Relaxed surfaces of ZnTeRh2 (Fm-3m)

Miller indices refer to the conventional cell with roughly a = 6.2 Å. A slab's termination, or an adsorbate's site, needn't be the most stable one. Unless it was free, the lattice is the bulk crystal's, which may come from another functional.

A (110) slab (8 Rh, 4 Te and 4 Zn atoms), relaxed in RPBE:
16
Lattice="4.526 0 0 0 6.4008 0 0 0 21.129" pbc="T T F"
Te 0 3.2 6.931
Zn 0 0 7.122
Rh 2.263 1.703 7.447
Rh 2.263 4.698 7.447
Te 2.263 0 9.39
Rh 0 1.674 9.462
Rh 0 4.726 9.462
Zn 2.263 3.2 9.556
Zn 0 0 11.573
Rh 2.263 1.526 11.667
Te 0 3.2 11.739
Rh 2.263 4.875 11.667
Rh 0 1.498 13.682
Rh 0 4.903 13.682
Zn 2.263 3.2 14.008
Te 2.263 0 14.198

A (110) slab with H added as an adsorbate (1 H, 16 Rh, 8 Te and 8 Zn atoms), relaxed in RPBE with the first 16 atoms held:
33
Lattice="4.526 6.4008 0 -4.526 6.4008 0 0 0 21.129" pbc="T T F"
Te 0 3.2 5.681
Te 0 9.601 5.681
Zn 0 0 5.872
Zn 0 6.401 5.872
Rh -2.263 4.698 6.197
Rh 2.263 4.698 6.197
Rh -2.263 8.103 6.197
Rh 2.263 8.103 6.197
Te -2.263 6.401 8.14
Te 2.263 6.401 8.14
Rh 0 1.674 8.212
Rh 0 4.726 8.212
Rh 0 8.075 8.212
Rh 0 11.127 8.212
Zn -2.263 3.2 8.306
Zn 2.263 3.2 8.306
Zn -0.009 6.466 10.333
Zn -0.009 12.737 10.333
Rh -2.283 4.74 10.425
Rh 2.243 8.062 10.425
Te -0.065 9.601 10.436
Te 0.07 3.2 10.524
Rh 2.224 5.062 10.461
Rh -2.302 7.74 10.461
Rh -0.079 1.382 12.402
Rh -0.079 5.018 12.402
Rh -0.073 8.086 12.539
Rh -0.072 11.117 12.539
Zn -2.159 3.2 12.727
Zn 2.176 3.2 12.758
Te -2.303 6.445 12.971
Te 2.223 6.356 12.971
H 0.41 9.601 13.434

A (110) slab with H added as an adsorbate (1 H, 16 Rh, 8 Te and 8 Zn atoms), relaxed in RPBE with the first 16 atoms held:
33
Lattice="4.526 6.4008 0 -4.526 6.4008 0 0 0 21.129" pbc="T T F"
Te 0 3.2 5.681
Te 0 9.601 5.681
Zn 0 0 5.872
Zn 0 6.401 5.872
Rh -2.263 4.698 6.197
Rh 2.263 4.698 6.197
Rh -2.263 8.103 6.197
Rh 2.263 8.103 6.197
Te -2.263 6.401 8.14
Te 2.263 6.401 8.14
Rh 0 1.674 8.212
Rh 0 4.726 8.212
Rh 0 8.075 8.212
Rh 0 11.127 8.212
Zn -2.263 3.2 8.306
Zn 2.263 3.2 8.306
Zn 0 0.067 10.317
Zn 0 6.339 10.32
Te 0 3.198 10.442
Rh -2.264 4.879 10.42
Rh 2.264 4.879 10.42
Rh -2.26 7.919 10.423
Rh 2.26 7.919 10.423
Te 0 9.603 10.53
Rh 0 7.769 12.385
Rh 0 11.445 12.38
Rh 0 1.709 12.557
Rh 0 4.698 12.551
Zn -2.171 9.607 12.733
Zn 2.171 9.607 12.733
Te -2.262 6.406 12.961
Te 2.262 6.406 12.961
H 0 3.205 13.547

A (110) slab (16 Rh, 8 Te and 8 Zn atoms), relaxed in RPBE with the first 16 atoms held:
32
Lattice="4.526 6.4008 0 -4.526 6.4008 0 0 0 21.129" pbc="T T F"
Te 0 3.2 5.681
Te 0 9.601 5.681
Zn 0 0 5.872
Zn 0 6.401 5.872
Rh -2.263 4.698 6.197
Rh 2.263 4.698 6.197
Rh -2.263 8.103 6.197
Rh 2.263 8.103 6.197
Te -2.263 6.401 8.14
Te 2.263 6.401 8.14
Rh 0 1.674 8.212
Rh 0 4.726 8.212
Rh 0 8.075 8.212
Rh 0 11.127 8.212
Zn -2.263 3.2 8.306
Zn 2.263 3.2 8.306
Zn -4.516 6.391 10.329
Zn 0.01 6.411 10.329
Rh -2.25 4.747 10.404
Rh 2.276 8.054 10.404
Te 0.078 3.2 10.497
Rh 2.272 5.053 10.451
Rh -2.254 7.749 10.451
Te -0.068 9.601 10.489
Rh -0.033 1.482 12.432
Rh -0.033 4.919 12.432
Rh 0.057 7.913 12.445
Rh 0.058 11.29 12.445
Zn -2.26 3.2 12.76
Zn -2.252 9.601 12.764
Te 2.273 6.347 12.958
Te -2.253 6.454 12.957
